Relaxed surfaces of Y2Co2Al (Immm)

Miller indices refer to the conventional cell with roughly a = 4.0 Å, b = 5.4 Å, c = 8.3 Å. A slab's termination, or an adsorbate's site, needn't be the most stable one. Unless it was free, the lattice is the bulk crystal's, which may come from another functional.

A (001) slab with Y2 beyond the crystal's formula (Al3Co6Y8), relaxed in PBEsol:
17
Lattice="3.9899 0 0 0 5.3804 0 0 0 28.492" pbc="T T F"
Y 0 0 7.824
Y 1.995 2.69 8.549
Co 0 1.475 10.012
Co 0 3.906 10.012
Al 1.995 0 10.101
Y 1.995 2.69 11.832
Y 0 0 12.545
Co 1.995 1.169 14.246
Al 0 2.69 14.246
Co 1.995 4.211 14.246
Y 0 0 15.947
Y 1.995 2.69 16.66
Al 1.995 0 18.391
Co 0 1.475 18.48
Co 0 3.906 18.48
Y 1.995 2.69 19.943
Y 0 0 20.668

A (001) slab with Al2Y2 beyond the crystal's formula (Al8Co12Y14), relaxed in PBEsol:
34
Lattice="3.9899 0 0 0 10.7608 0 0 0 28.492" pbc="T T F"
Y 0 0.545 7.864
Y 0 4.835 7.864
Y 1.995 8.071 8.461
Al 1.995 2.69 8.97
Co 0 6.796 9.921
Co 0 9.345 9.921
Al 1.995 0.033 10.094
Co 0 1.489 10.094
Co 0 3.891 10.094
Al 1.995 5.347 10.094
Y 1.995 8.071 11.738
Y 1.995 2.69 11.91
Y 0 5.4 12.542
Y 0 10.742 12.542
Co 1.995 6.544 14.199
Al 0 8.071 14.209
Co 1.995 9.598 14.199
Co 1.995 1.163 14.293
Al 0 2.69 14.283
Co 1.995 4.217 14.293
Y 0 0.019 15.95
Y 0 5.361 15.95
Y 1.995 8.071 16.582
Y 1.995 2.69 16.754
Al 1.995 5.413 18.398
Co 0 6.87 18.398
Co 0 9.272 18.398
Al 1.995 10.728 18.398
Co 0 1.416 18.571
Co 0 3.964 18.571
Al 1.995 8.071 19.522
Y 1.995 2.69 20.031
Y 0 5.926 20.628
Y 0 10.215 20.628

A (001) slab with Y2 beyond the crystal's formula (Al6Co12Y14), relaxed in PBEsol:
32
Lattice="3.9899 0 0 0 10.7608 0 0 0 28.492" pbc="T T F"
Y 0 0 7.845
Y 1.995 2.89 8.537
Y 1.995 7.871 8.537
Co 0 1.464 9.978
Co 0 9.297 9.978
Al 1.995 0 10.061
Co 0 3.943 10.101
Co 0 6.818 10.101
Al 1.995 5.38 10.173
Y 1.995 2.682 11.804
Y 1.995 8.079 11.804
Y 0 0 12.53
Y 0 5.38 12.568
Co 1.995 1.156 14.246
Al 0 2.669 14.246
Co 1.995 4.197 14.246
Co 1.995 6.564 14.246
Al 0 8.092 14.246
Co 1.995 9.605 14.246
Y 0 5.38 15.924
Y 0 0 15.962
Y 1.995 2.682 16.688
Y 1.995 8.079 16.688
Al 1.995 5.38 18.319
Al 1.995 0 18.431
Co 0 3.943 18.391
Co 0 6.818 18.391
Co 0 1.464 18.514
Co 0 9.297 18.514
Y 1.995 2.89 19.955
Y 1.995 7.871 19.955
Y 0 0 20.648

A (001) slab with Al2Y2 beyond the crystal's formula (Al8Co12Y14), relaxed in PBEsol:
34
Lattice="5.3804 0 0 0 7.9799 0 0 0 28.492" pbc="T T F"
Y 0 0 7.813
Al 0 3.99 8.172
Y 2.69 2.217 8.482
Y 2.69 5.763 8.482
Co 1.499 0 9.875
Co 3.881 0 9.875
Al 0 1.982 10.068
Al 0 5.998 10.068
Co 1.456 3.99 10.184
Co 3.924 3.99 10.184
Y 2.69 1.965 11.791
Y 2.69 6.015 11.791
Y 0 0 12.54
Y 0 3.99 12.561
Al 2.69 0 14.246
Co 1.166 1.982 14.246
Co 4.215 1.982 14.246
Al 2.69 3.99 14.246
Co 1.166 5.998 14.246
Co 4.215 5.998 14.246
Y 0 3.99 15.931
Y 0 0 15.952
Y 2.69 1.965 16.701
Y 2.69 6.015 16.701
Co 1.456 3.99 18.308
Co 3.924 3.99 18.308
Al 0 1.982 18.424
Al 0 5.998 18.424
Co 1.499 0 18.617
Co 3.881 0 18.617
Y 2.69 2.217 20.01
Y 2.69 5.763 20.01
Al 0 3.99 20.32
Y 0 0 20.679

A (001) slab with Co2Y2 beyond the crystal's formula (Al6Co14Y14), relaxed in PBEsol:
34
Lattice="3.9899 0 0 0 10.7608 0 0 0 28.492" pbc="T T F"
Y 0 0.942 7.909
Y 0 4.439 7.909
Y 1.995 8.071 8.448
Co 1.995 2.69 9.129
Co 0 6.744 9.883
Co 0 9.397 9.883
Al 1.995 0.113 10.047
Al 1.995 5.268 10.047
Co 0 1.512 10.224
Co 0 3.869 10.224
Y 1.995 8.071 11.652
Y 1.995 2.69 11.937
Y 0 5.396 12.541
Y 0 10.745 12.541
Co 1.995 6.557 14.146
Co 1.995 9.584 14.146
Al 0 8.071 14.165
Co 1.995 1.177 14.346
Al 0 2.69 14.327
Co 1.995 4.204 14.346
Y 0 0.015 15.951
Y 0 5.365 15.951
Y 1.995 8.071 16.555
Y 1.995 2.69 16.84
Co 0 6.892 18.268
Co 0 9.249 18.268
Al 1.995 5.493 18.445
Al 1.995 10.648 18.445
Co 0 1.364 18.609
Co 0 4.017 18.609
Co 1.995 8.071 19.363
Y 1.995 2.69 20.044
Y 0 6.322 20.583
Y 0 9.819 20.583
